Relaxed surfaces of MgSr4Te5 (R-3m)

Miller indices refer to the conventional cell with roughly a = 4.6 Å, c = 57.2 Å. A slab's termination, or an adsorbate's site, needn't be the most stable one. Unless it was free, the lattice is the bulk crystal's, which may come from another functional.

A (1 0 -1 10) slab (4 Mg, 16 Sr and 20 Te atoms), relaxed in r2SCAN+rVV10:
40
Lattice="4.6049 0 0 0 23.1017 0 0 0 25.5633" pbc="T T F"
Te 0 4.638 7.63
Te 0 9.434 7.734
Te 0 22.94 7.669
Sr 2.302 2.241 7.77
Sr 2.302 7.033 7.834
Te 0 14.268 7.917
Sr 2.302 11.826 7.962
Sr 2.302 20.58 8.039
Te 0 18.224 8.2
Mg 2.302 16.225 8.452
Te 2.302 2.22 11.026
Sr 0 4.592 10.992
Sr 0 22.945 11.006
Te 2.302 6.962 11.111
Sr 0 9.337 11.097
Te 2.302 11.704 11.226
Sr 0 14.081 11.223
Mg 0 18.543 11.157
Te 2.302 16.468 11.277
Te 2.302 20.563 11.316
Te 0 18.756 14.247
Sr 2.302 2.137 14.34
Te 0 4.514 14.337
Te 0 22.851 14.286
Mg 2.302 20.776 14.406
Sr 2.302 6.88 14.466
Te 0 9.255 14.453
Te 0 13.998 14.537
Sr 2.302 11.625 14.571
Sr 2.302 16.374 14.557
Mg 0 23.095 17.112
Te 2.302 21.095 17.363
Sr 0 18.74 17.525
Te 2.302 1.949 17.647
Sr 0 4.391 17.601
Sr 0 9.184 17.729
Te 2.302 6.783 17.829
Sr 0 13.977 17.794
Te 2.302 11.579 17.933
Te 2.302 16.38 17.895

A (10-17) slab (6 Mg, 24 Sr and 30 Te atoms), relaxed in r2SCAN+rVV10 with the first 22 atoms held:
60
Lattice="9.2098 0 0 -2.3024 21.061 0 0 0 26.1328" pbc="T T F"
Mg 2.302 1.762 11.278
Mg 6.907 1.762 11.278
Te 0 3.749 11.781
Te 4.605 3.749 11.781
Sr 2.302 6.125 12.092
Sr 6.907 6.125 12.092
Te 0 8.475 12.417
Te 4.605 8.475 12.417
Sr 2.302 10.824 12.742
Sr 6.907 10.824 12.742
Te 0 13.173 13.066
Te 4.605 13.173 13.066
Sr 2.302 15.523 13.391
Sr 6.907 15.523 13.391
Te 0 17.872 13.716
Te 4.605 17.872 13.716
Sr 2.302 20.222 14.04
Sr 6.907 20.222 14.04
Te 2.302 1.537 14.352
Te 6.907 1.537 14.352
Mg 0 3.524 14.855
Mg 4.605 3.524 14.855
Te 2.329 2.178 8.314
Te 6.88 2.177 8.3
Mg -0.002 0.993 8.595
Sr 4.606 4.448 8.616
Sr -0.001 4.544 8.584
Te 2.322 6.791 8.728
Te 6.888 6.79 8.763
Sr 0.006 9.054 9.206
Sr 4.599 9.066 9.208
Te 2.299 11.395 9.405
Te 6.911 11.382 9.391
Sr -0.019 13.683 9.845
Sr 4.624 13.681 9.845
Te 2.303 15.994 10.024
Te 6.907 16.069 10.039
Sr 0.092 18.326 10.512
Sr 4.514 18.326 10.51
Te 6.907 20.596 10.853
Te 2.305 20.745 10.859
Te 2.3 5.602 15.274
Te 6.907 5.751 15.279
Sr 0.091 8.021 15.623
Sr 4.513 8.021 15.621
Te 6.908 10.278 16.094
Te 2.302 10.353 16.109
Sr -0.019 12.666 16.288
Sr 4.624 12.663 16.288
Te 2.305 14.952 16.728
Te 6.904 14.965 16.741
Sr 0.006 17.281 16.925
Sr 4.599 17.292 16.927
Te 2.283 19.556 17.404
Te 6.927 19.557 17.37
Sr 6.908 0.742 17.549
Sr 2.301 0.837 17.517
Mg 6.909 4.293 17.538
Te 0.027 3.109 17.832
Te 4.578 3.108 17.818
